Relaxed structures: amorphous Si44Ge17Te39

A learned potential made each cell by melting and quenching, and DFT then relaxed it at 0 K.

A cell of the glass, with its volume free (17 Ge, 44 Si and 39 Te atoms), relaxed in r2SCAN+rVV10:
100
Lattice="14.3678 0 0 0 14.3678 0 0 0 14.3678" pbc="T T T"
Si 4.24 1.226 0.222
Ge 9.671 4.89 0.288
Te 7.454 8.706 0.284
Si 3.473 13.431 0.622
Ge 5.051 9.745 0.688
Si 7.386 12.911 0.684
Si 0.527 11.109 0.904
Te 6.687 0.986 1.205
Si 14.356 1.823 1.308
Si 1.492 3.635 1.266
Te 12.361 11.183 1.307
Te 13.04 6.295 1.445
Te 10.627 0.423 1.803
Si 12.202 2.414 1.832
Si 3.434 2.558 1.933
Si 2.787 7.075 2.089
Si 0.946 5.639 2.345
Te 5.415 4.028 2.398
Te 8.905 4.551 2.817
Ge 5.305 10.928 2.812
Si 3.495 12.451 2.759
Si 1.628 10.992 3.021
Te 7.703 11.937 2.969
Te 0.598 0.274 3.187
Si 4.239 5.919 3.577
Si 2.431 8.822 3.568
Si 2.764 1.436 3.835
Te 6.206 7.508 3.779
Te 12.239 8.963 4.169
Ge 12.49 2.969 4.265
Si 4.561 9.343 4.394
Ge 10.844 4.828 4.563
Ge 0.243 5.883 4.634
Te 4.086 13.887 4.745
Si 12.381 6.649 5.086
Te 0.419 11.822 5.117
Si 1.308 7.902 5.402
Te 11.24 0.765 5.496
Si 0.176 3.656 5.543
Ge 2.499 2.996 5.587
Si 3.803 5.027 5.748
Te 7.332 0.931 5.876
Si 14.065 9.555 5.867
Te 4.027 10.406 6.619
Ge 7.162 10.543 6.698
Te 10.05 10.3 6.807
Si 9.378 2.007 6.852
Te 9.676 4.506 6.872
Ge 6.042 4.801 6.902
Ge 2.581 6.699 6.987
Te 6.876 7.883 7.164
Ge 5.771 2.354 7.573
Te 3.209 1.715 7.743
Te 12.499 7.01 7.817
Te 13.884 3.42 7.962
Si 11.637 14.183 7.954
Ge 0.574 5.788 8.217
Ge 13.474 9.52 8.246
Ge 3.994 8.261 8.342
Si 10.611 12.044 8.431
Te 14.099 14.129 8.526
Si 10.171 1.33 8.979
Si 6.797 11.346 8.987
Te 5.052 13.143 9.072
Te 5.427 5.323 9.562
Si 6.807 7.428 9.614
Ge 6.357 1.026 9.659
Te 1.298 8.974 9.713
Si 12.339 11.179 9.779
Si 8.779 12.264 9.873
Si 8.553 0.191 10.198
Te 11.091 3.2 10.406
Ge 0.568 6.517 10.55
Te 5.755 9.538 10.752
Si 13.585 12.946 10.757
Te 8.919 7.318 10.951
Te 1.592 12.409 11.538
Te 12.62 6.625 11.82
Te 5.082 1.645 11.941
Te 11.553 10.125 11.926
Si 9.235 11.174 11.903
Te 1.283 2.028 11.972
Te 2.532 5.698 12.054
Si 7.898 9.25 12.232
Si 9.038 0.628 12.443
Si 11.111 1.757 12.495
Si 12.597 14.247 12.624
Si 7.268 1.931 13.203
Te 7.544 4.412 13.206
Si 1.056 4.122 13.371
Si 9.207 12.898 13.531
Si 13.237 4.979 13.623
Si 0.163 0.568 13.703
Te 5.307 12.055 13.673
Te 1.016 9.061 13.89
Si 1.367 12.955 14.013
Si 11.543 3.428 14.171
Te 10.377 7.303 14.194
Ge 3.475 7.941 14.207
Si 11.408 13.134 14.36

A cell of the glass, with its volume free (17 Ge, 44 Si and 39 Te atoms), relaxed in r2SCAN+rVV10:
100
Lattice="14.1218 0 0 0 14.1218 0 0 0 14.1218" pbc="T T T"
Te 10.234 11.607 0.033
Ge 5.365 7.709 0.114
Ge 9.528 9.108 0.249
Te 1.999 13.101 0.531
Te 4.996 3.403 0.774
Te 1.683 5.747 0.957
Te 8.855 5.07 1.272
Si 11.36 5.596 1.528
Te 13.276 9.089 1.571
Te 6.323 11.207 1.649
Te 12.666 3.509 2.102
Ge 1.631 8.265 2.339
Si 9.601 8.459 2.589
Te 8.753 1.295 2.705
Te 5.528 7.592 2.749
Si 11.715 7.526 2.785
Si 7.968 6.84 2.893
Ge 9.155 12.436 3.076
Te 2.337 11.25 3.339
Te 4.955 0.181 3.491
Te 1.254 1.418 3.543
Si 10.852 2.475 3.501
Te 12.078 12.829 3.508
Si 2.712 13.561 4.359
Te 5.966 4.2 4.48
Si 0.579 8.172 4.625
Te 9.131 9.903 4.644
Si 11.918 0.901 4.821
Si 8.078 5.477 4.793
Si 12.487 7.536 4.949
Ge 10.139 4.224 4.958
Ge 8.296 13.873 4.982
Si 0.77 10.444 5.132
Te 1.526 4.853 5.224
Si 13.931 1.697 5.616
Si 12.777 11.439 5.559
Ge 6.141 0.74 5.824
Si 11.386 9.531 5.765
Si 11.921 5.482 5.998
Ge 10.145 0.632 6.326
Te 5.655 11.029 6.276
Si 1.579 7.099 6.408
Te 4.063 7.366 6.376
Si 13.705 3.898 6.536
Si 2.567 13.127 6.671
Ge 6.229 3.043 6.914
Te 8.054 6.483 7.104
Si 1.918 10.883 7.102
Te 3.483 2.686 7.195
Te 9.559 2.985 7.196
Ge 0.634 0.262 7.345
Ge 4.891 13.319 7.333
Si 3.913 9.667 7.422
Si 10.579 6.529 7.626
Ge 12.979 12.664 7.652
Si 11.081 8.788 7.958
Te 8.665 12.264 8.193
Si 10.817 13.594 8.279
Si 0.219 10.984 8.714
Te 0.539 7.111 8.815
Te 14.087 3.637 9.081
Si 13.064 9.092 9.188
Si 1.01 1.339 9.439
Si 3.391 1.59 9.45
Te 8.885 9.035 9.374
Te 4.607 8.682 9.622
Si 4.795 13.806 9.713
Te 10.967 5.44 9.846
Te 10.739 1.187 10.129
Te 6.967 2.758 10.207
Si 8.663 11.403 10.625
Ge 7.144 0.078 10.731
Ge 1.191 11.88 10.714
Si 4.521 2.887 11.036
Si 9.527 7.153 11.024
Si 0.112 13.942 11.016
Si 3.52 12.395 11.076
Te 3.692 5.289 11.323
Te 7.235 6.359 11.51
Ge 12.282 9.573 11.473
Si 4.635 10.384 11.46
Si 11.972 13.632 11.58
Si 10.804 11.537 11.679
Si 6.787 11.032 12.112
Te 10.722 3.759 12.676
Ge 7.931 3.986 12.705
Te 0.174 6.288 12.738
Si 10.905 7.969 12.717
Te 0.108 10.69 12.795
Te 1.535 2.724 12.964
Si 3.973 1.89 13.067
Si 3.96 13.586 13.127
Si 0.543 0.451 13.213
Te 7.47 0.659 13.393
Si 11.869 5.947 13.422
Te 3.41 9.273 13.464
Si 6.136 12.706 13.688
Si 4.121 5.55 13.821
Ge 7.167 9.426 13.893
Te 12.24 0.442 13.951

A cell of the glass, with its volume free (17 Ge, 44 Si and 39 Te atoms), relaxed in r2SCAN+rVV10:
100
Lattice="14.0581 0 0 0 14.0581 0 0 0 14.0581" pbc="T T T"
Si 7.202 10.801 0.129
Ge 3.647 8.778 0.4
Te 8.028 8.478 0.579
Te 12.851 14.027 0.586
Si 12.916 4.682 0.809
Te 1.14 5.842 0.862
Te 10.961 6.293 0.864
Ge 5.694 7.364 1.077
Te 0.062 9.601 1.273
Te 2.714 12.713 1.427
Ge 0.747 1.451 1.637
Te 9.558 2.694 1.645
Te 3.789 3.069 1.62
Te 5.791 0.049 1.843
Si 2.394 10.251 1.962
Si 7.026 11.905 2.177
Si 13.176 3.12 2.596
Te 10.961 11.684 2.642
Si 7.45 1.825 2.757
Te 6.766 5.841 2.989
Si 5.773 3.513 3.062
Si 0.777 6.494 3.302
Te 5.758 10.14 3.576
Si 8.758 12.482 3.626
Si 11.091 2.768 3.705
Te 0.525 0.24 4.043
Te 12.699 7.596 4.099
Te 1.051 4.074 4.171
Si 12.186 13.245 4.242
Si 2.127 9.998 4.294
Ge 3.39 13.779 4.348
Te 2.905 7.506 4.353
Si 8.319 0.573 4.497
Te 8.08 8.941 4.617
Si 10.615 0.835 4.973
Si 14.002 9.516 5.102
Te 10.339 4.682 5.198
Te 4.877 3.588 5.479
Si 8.595 11.196 5.552
Si 3.023 11.696 5.744
Ge 12.746 11.477 5.756
Si 4.448 1.126 6.082
Si 6.699 0.347 6.249
Te 0.542 4.861 6.832
Si 10.605 10.936 6.829
Si 6.838 12.132 6.842
Ge 2.575 6.897 7.218
Te 0.901 12.388 7.212
Si 10.882 0.612 7.273
Te 13.064 1.909 7.318
Te 5.419 8.618 7.265
Si 4.761 11.081 7.272
Si 11.189 3.774 7.439
Te 0.213 8.41 7.393
Te 10.382 8.56 7.651
Te 7.703 5.598 7.903
Si 7.31 1.7 8.081
Ge 3.311 1.445 8.275
Si 10.346 12.678 8.322
Ge 9.617 2.248 8.392
Ge 8.047 12.334 8.875
Si 6.617 3.65 9.117
Te 12.051 5.564 9.057
Ge 0.034 10.481 9.072
Ge 1.06 2.619 9.344
Te 4.153 3.817 9.399
Si 4.214 11.571 9.503
Si 5.421 8.256 9.802
Si 9.164 8.746 9.9
Si 4.242 13.93 9.919
Si 7.493 7.042 9.978
Si 2.277 10.29 9.999
Te 6.891 0.246 10.2
Te 2.947 7.763 10.296
Te 11.792 12.648 10.339
Si 8.026 10.698 10.578
Si 9.857 2.565 10.732
Si 5.707 10.312 10.859
Te 0.884 0.405 11.027
Te 13.221 7.964 11.044
Si 7.717 3.47 11.231
Ge 11.248 4.449 11.294
Si 10.893 0.62 11.627
Te 1.253 4.498 11.575
Si 10.787 8.272 11.586
Si 7.82 5.714 11.918
Ge 3.438 0.583 12.166
Te 1.373 11.048 12.263
Si 10.088 6.206 12.527
Si 13.009 1.264 12.557
Ge 13.153 3.665 12.663
Si 8.884 11.411 12.665
Te 5.443 6.069 12.829
Ge 4.164 3.229 12.891
Si 3.427 12.33 13.116
Te 6.68 2.303 13.193
Ge 1.257 8.309 13.222
Ge 5.02 10.504 13.179
Te 10.978 10.151 13.263
Te 9.282 13.764 13.39

A cell of the glass, with its volume free (17 Ge, 44 Si and 39 Te atoms), relaxed in r2SCAN+rVV10:
100
Lattice="14.2103 0 0 0 14.2103 0 0 0 14.2103" pbc="T T T"
Si 10.144 6.117 -0.001
Si 1.697 10.858 0.111
Te 2.758 0.519 0.173
Si 6.25 7.257 0.432
Si 10.544 9.266 0.486
Si 0.9 13.052 0.533
Te 3.677 3.976 0.608
Si 7.947 5.66 0.676
Si 8.534 10.381 0.712
Te 0.294 6.238 0.847
Si 2.433 7.597 0.807
Te 6.495 0.832 0.88
Te 12.317 10.9 1.039
Si 8.949 1.527 1.164
Si 4.325 6.297 1.353
Si 6.737 9.238 1.565
Ge 5.181 11.113 1.673
Si 10.18 13.846 1.758
Te 11.892 3.273 1.992
Te 11.161 7.278 2.119
Si 1.896 9.533 2.067
Si 8.728 12.087 2.274
Si 6.576 12.961 2.384
Ge 4.844 2.501 2.466
Si 9.497 3.062 2.832
Si 8.14 4.952 2.909
Te 0.197 13.359 2.914
Si 3.437 10.79 3.269
Si 4.687 6.141 3.66
Ge 7.72 8.74 3.678
Si 6.069 4.203 3.773
Si 9.19 6.88 3.839
Te -0.001 9.352 3.751
Ge 2.538 12.943 4.076
Te 11.153 14.078 4.097
Ge 3.765 0.967 4.264
Te 2.245 5.721 4.322
Te 9.143 10.824 4.437
Ge 5.886 13.84 4.525
Si 9.628 1.791 4.768
Te 12.758 5.403 4.878
Ge 5.763 7.935 4.87
Te 0.309 2.016 5.185
Si 4.418 9.902 5.166
Si 1.348 7.867 5.3
Ge 7.511 1.131 5.685
Si 6.283 3.241 5.895
Ge 9.979 6.881 6.211
Te 5.832 11.763 6.259
Si 12.818 3.399 6.4
Te 3.872 3.045 6.493
Si 13.763 7.001 6.552
Si 2.212 12.97 6.576
Si 10.6 2.72 6.687
Si 2.871 9.039 6.651
Te 11.867 8.64 6.81
Si 0.385 0.267 7.002
Si 6.291 7.036 7.012
Te 12.419 13.236 7.253
Si 7.141 4.823 7.367
Si 9.528 4.776 7.43
Ge 4.332 13.922 7.538
Te 8.3 8.433 7.707
Te 1.32 10.775 7.678
Te 8.316 14.072 7.828
Si 10.674 0.813 8.12
Te 4.039 7.299 8.188
Si 13.531 3.797 8.607
Te 0.531 6.003 8.668
Ge 3.887 4.11 9.032
Te 0.58 1.612 9.251
Te 6.515 4.069 9.652
Si 4.329 12.719 9.673
Te 10.151 5.467 9.783
Te 5.446 10.426 9.846
Te 3.379 1.664 10.15
Ge 11.76 3.413 10.198
Ge 11.403 0.973 10.414
Te 10.599 11.569 10.39
Ge 8.543 9.815 10.887
Te 2.108 12.408 10.873
Ge 9.038 1.016 11.364
Te 5.683 14.201 11.36
Te 2.449 5.756 11.697
Si 4.545 9.524 12.091
Te 6.317 7.685 12.159
Si 9.799 13.069 12.266
Te 13.173 3.809 12.441
Ge 14.046 6.511 12.38
Te 10.613 7.998 12.495
Te 0.405 9.559 12.513
Ge 2.633 8.155 12.613
Si 3.721 13.187 12.664
Te 7.708 11.591 12.871
Te 13.406 14.008 13.108
Te 7.29 3.945 13.158
Si 9.38 2.457 13.278
Si 4.03 11.145 13.749
Si 11.093 3.966 13.883
Si 11.328 12.975 14.106

A cell of the glass, with its volume free (17 Ge, 44 Si and 39 Te atoms), relaxed in r2SCAN+rVV10:
100
Lattice="14.2413 0 0 0 14.2413 0 0 0 14.2413" pbc="T T T"
Si 12.556 10.368 0.065
Si 9.839 0.433 0.315
Si 12.093 6.577 0.38
Ge 13.045 3.044 0.653
Si 8.637 2.386 0.878
Te 13.685 12.393 1.055
Ge 6.062 4.397 1.199
Ge 3.465 6.646 1.247
Te 3.172 14.162 1.163
Si 6.583 10.724 1.297
Ge 8.991 10.893 1.298
Si 5.69 14.118 1.261
Ge 3.573 4.241 1.547
Ge 12.581 8.544 1.619
Si 11.818 4.761 1.782
Si 6.033 8.575 2.001
Ge 0.602 7.902 2.081
Si 9.607 4.094 2.241
Te 9.709 13.189 2.349
Te 6.693 1.88 2.488
Te 0.187 2.13 2.713
Te 1.954 9.994 2.89
Si 7.645 5.302 2.973
Te 5.733 12.301 3.065
Ge 9.411 9.383 3.222
Si 7.718 7.646 3.333
Ge 3.992 8.174 3.315
Ge 2.012 4.121 3.486
Ge 12.035 0.956 3.663
Ge 0.557 6.164 3.837
Si 11.599 8.709 3.768
Si 12.709 4.951 3.948
Te 10.304 2.919 4.436
Te 3.322 2.076 4.958
Te 4.768 6.115 5.031
Te 11.053 6.583 5.006
Te 12.794 10.505 5.09
Te 7.301 4.26 5.239
Si 0.97 9.667 5.259
Te 8.481 10.58 5.44
Si 6.938 8.406 5.458
Te 4.895 9.883 5.533
Si 1.12 7.367 5.838
Te 7.033 0.329 5.938
Ge 12.627 1.268 6.136
Te 13.781 3.625 6.504
Te 2.157 11.306 6.674
Si 1.844 2.714 6.901
Si 3.055 6.546 6.915
Te 14.182 13.454 6.946
Ge 4.956 1.494 6.984
Te 10.359 12.876 7.522
Ge 9.779 9.256 7.58
Te 13.659 7.281 7.723
Te 7.717 7.529 7.684
Si 2.91 4.439 8.03
Si 11.167 0.991 8.05
Si 8.052 13.779 8.073
Si 1.477 0.833 8.234
Te 3.719 13.934 8.429
Te 5.296 3.659 8.466
Te 8.582 1.893 9.028
Te 3.381 8.074 8.981
Te 6.768 12.165 9.46
Si 1.084 7.129 9.642
Ge 8.989 10.706 9.771
Si 1.769 4.93 10.048
Si 12.32 0.621 10.076
Si 0.303 1.343 10.228
Te 11.485 8.138 10.4
Te 13.94 11.218 10.389
Te 11.887 4.304 10.657
Si 0.074 3.553 10.928
Te 7.798 8.684 11.119
Te 2.229 12.47 11.137
Si 12.175 12.887 11.34
Si 13.795 7.617 11.411
Si 8.992 1.645 11.537
Si 11.28 2.038 11.622
Te 4.809 0.496 11.727
Si 9.997 11.982 11.712
Te 3.611 5.019 11.818
Si 1.085 0.252 12.146
Si 9.906 8.49 12.395
Ge 14.078 9.661 12.558
Si 8.731 13.82 12.619
Te 7.485 3.241 13
Si 0.346 3.935 13.243
Si 14.011 6.212 13.246
Te 5.701 11.164 13.221
Si 13.328 13.786 13.211
Si 2.907 1.251 13.29
Te 2.31 9.595 13.272
Si 6.447 13.571 13.329
Si 10.339 10.504 13.537
Si 2.629 3.566 13.661
Si 11.894 1.296 13.774
Te 9.723 6.422 13.77
Te 5.678 7.266 14.091
Si 1.594 7.352 14.234

A cell of the glass, with its volume free (17 Ge, 44 Si and 39 Te atoms), relaxed in r2SCAN+rVV10:
100
Lattice="14.2685 0 0 0 14.2685 0 0 0 14.2685" pbc="T T T"
Si 12.145 12.844 0.348
Si 10.838 2.661 0.501
Ge 12.854 6.166 0.558
Te 8.74 9.7 0.595
Te 7.146 1.311 0.669
Te 12.684 10.347 0.662
Si 13.997 14.254 0.722
Ge 13.192 2.286 0.79
Ge 2.658 7.308 1.045
Te 4.717 9.036 1.056
Te 10.342 5.059 1.218
Ge 9.955 13.271 1.199
Te 4.688 3.538 1.558
Ge 2.362 4.811 1.719
Ge 9.478 1.329 1.846
Te 3.207 12.705 2.737
Si 0.886 13.777 2.724
Ge 10.446 9.662 2.776
Si 3.346 10.101 2.844
Te 1.308 8.65 2.917
Si 13.721 2.897 3.045
Te 6.857 11.97 3.007
Si 9.423 11.941 3.068
Te 13.557 5.373 3.204
Te 1.712 1.759 3.552
Te 13.482 12.25 3.921
Te 6.607 6.065 4.103
Si 9.148 1.515 4.194
Ge 4.995 3.953 4.258
Te 6.655 1.626 4.525
Si 9.768 13.576 4.725
Si 12.52 1.979 4.84
Si 4.502 9.486 4.789
Si 6.599 10.575 5.107
Te 8.674 8.996 5.188
Si 12.054 13.942 5.161
Si 4.753 7.194 5.309
Te 12.808 8.875 5.437
Te 2.702 5.725 5.49
Si 10.487 2.822 5.576
Te 10.193 5.352 5.767
Te 2.663 10.282 6.329
Si 10.75 9.674 6.698
Te 14.058 2.397 6.836
Ge 12.429 6.614 6.806
Si 8.825 12.983 6.754
Te 4.78 13.747 6.924
Si 6.662 11.999 6.972
Si 6.507 1.41 7.122
Si 12.35 13.417 7.443
Te 0.491 12.728 7.615
Si 10.599 11.814 7.745
Te 5.358 7.379 7.841
Ge 10.173 2.32 7.917
Ge 14.236 5.029 8.025
Si 8.534 0.601 8.065
Te 6.092 3.657 8.131
Ge 3.616 5.141 8.099
Si 3.394 8.987 8.322
Si 12.315 1.307 8.394
Te 10.814 7.916 8.493
Ge 9.508 4.73 8.554
Si 6.259 11.272 9.175
Te 1.499 7.674 9.346
Te 8.07 9.608 9.727
Te 12.201 5.037 9.838
Si 4.182 10.443 9.919
Si 9.643 11.59 9.862
Te 1.694 2.35 10.027
Ge 4.279 0.105 10.101
Si 0.568 12.183 10.078
Si 8.543 13.742 10.127
Si 13.579 1.594 10.382
Te 13.372 10.096 10.541
Si 6.357 13.12 10.637
Si 2.871 12.278 10.694
Si 13.837 13.826 11.402
Te 4.968 8.649 11.536
Si 11.218 11.068 11.496
Te 8.684 4.071 11.604
Si 2.755 7.415 11.582
Si 12.564 3.255 11.66
Te 3.617 5.05 11.849
Si 9.786 0.284 11.96
Te 10.984 7.376 12.289
Ge 11.746 13.213 12.298
Si 10.463 2.481 12.436
Te 4.642 1.197 12.581
Si 2.257 1.853 12.552
Te 6.814 11.97 12.89
Si 1.118 14.124 13.125
Te 2.536 12.031 13.214
Si 9.174 5.91 13.328
Te 1.071 8.063 13.294
Si 10.739 9.682 13.372
Ge 6.013 4.078 13.461
Si 13.719 4.155 13.547
Ge 1.854 3.996 13.619
Si 8.41 13.733 13.69
Te 6.951 6.601 14.098
